Relaxed point defects in AgCaSF (Ibam)

Each is one defect in a periodic cell, named by the atoms that it adds and removes. Nearby atoms may have rearranged, and its site needn't be the most stable one. Unless it was free, the lattice is the bulk crystal's, which may come from another functional.

Na in place of one Ca atom (Ag16Ca15F16NaS16, charge -1), relaxed in r2SCAN+rVV10:
64
Lattice="-2.6741 -9.1577 -2.7765 -10.6964 0 0 -5.3482 0 -11.106" pbc="T T T"
Ag -16.053 -9.145 -12.492
F -10.691 -4.568 -12.48
F -8.023 -4.578 -12.477
Ag -8.031 -9.149 -11.1
S -14.741 -7.187 -11.116
S -9.403 -7.185 -11.112
Ca -12.036 -5.884 -11.111
Ca -6.686 -5.895 -11.109
Ca -9.358 -3.251 -11.091
Ca -14.709 -3.247 -11.117
S -12.073 -1.969 -11.116
S -6.727 -1.963 -11.098
F -16.044 -4.578 -9.74
F -13.374 -4.572 -9.738
F -10.699 -4.573 -9.708
F -8.012 -4.581 -9.702
Ag -8.027 -0.002 -9.716
S -9.323 -1.963 -8.35
S -14.66 -1.936 -8.396
S -11.988 -7.189 -8.345
S -6.645 -7.235 -8.344
Ca -14.709 -5.883 -8.328
Ca -9.354 -5.901 -8.329
Ca -12.059 -3.262 -8.31
Ca -6.653 -3.258 -8.31
Ag -10.701 -0.001 -8.328
F -13.348 -4.616 -6.989
F -5.373 -4.614 -6.99
Ag -10.676 -9.154 -6.941
F -10.685 -4.565 -6.941
F -8.03 -4.577 -6.944
Ag -13.359 -0.05 -6.938
Ag -8.005 -0.002 -6.938
Ag -8.02 -9.137 -5.556
S -9.407 -7.18 -5.558
S -4.048 -7.209 -5.554
Ca -12.064 -5.856 -5.56
Ca -6.659 -5.861 -5.562
Na -4.012 -3.387 -5.566
Ca -9.362 -3.245 -5.552
S -6.767 -1.952 -5.555
S -12.052 -1.947 -5.556
Ag -5.297 -0.075 -5.553
Ag -10.661 -0.006 -5.553
Ag -5.352 -9.141 -4.166
F -10.689 -4.564 -4.171
F -8.028 -4.575 -4.169
Ag -2.66 -0.045 -4.166
F -13.342 -4.611 -4.122
F -5.373 -4.609 -4.132
Ag -2.685 -9.15 -2.775
S -11.981 -7.2 -2.777
S -6.649 -7.199 -2.761
Ca -9.358 -5.887 -2.786
Ca -4.01 -5.871 -2.794
Ca -12.058 -3.257 -2.796
Ca -6.652 -3.254 -2.8
S -9.322 -1.965 -2.752
Ag -10.69 -0.001 -2.776
S -3.965 -1.933 -2.705
F -10.701 -4.572 -1.4
F -8.016 -4.573 -1.406
Ag -8.019 -0.005 -1.388
Ag -5.358 0 0
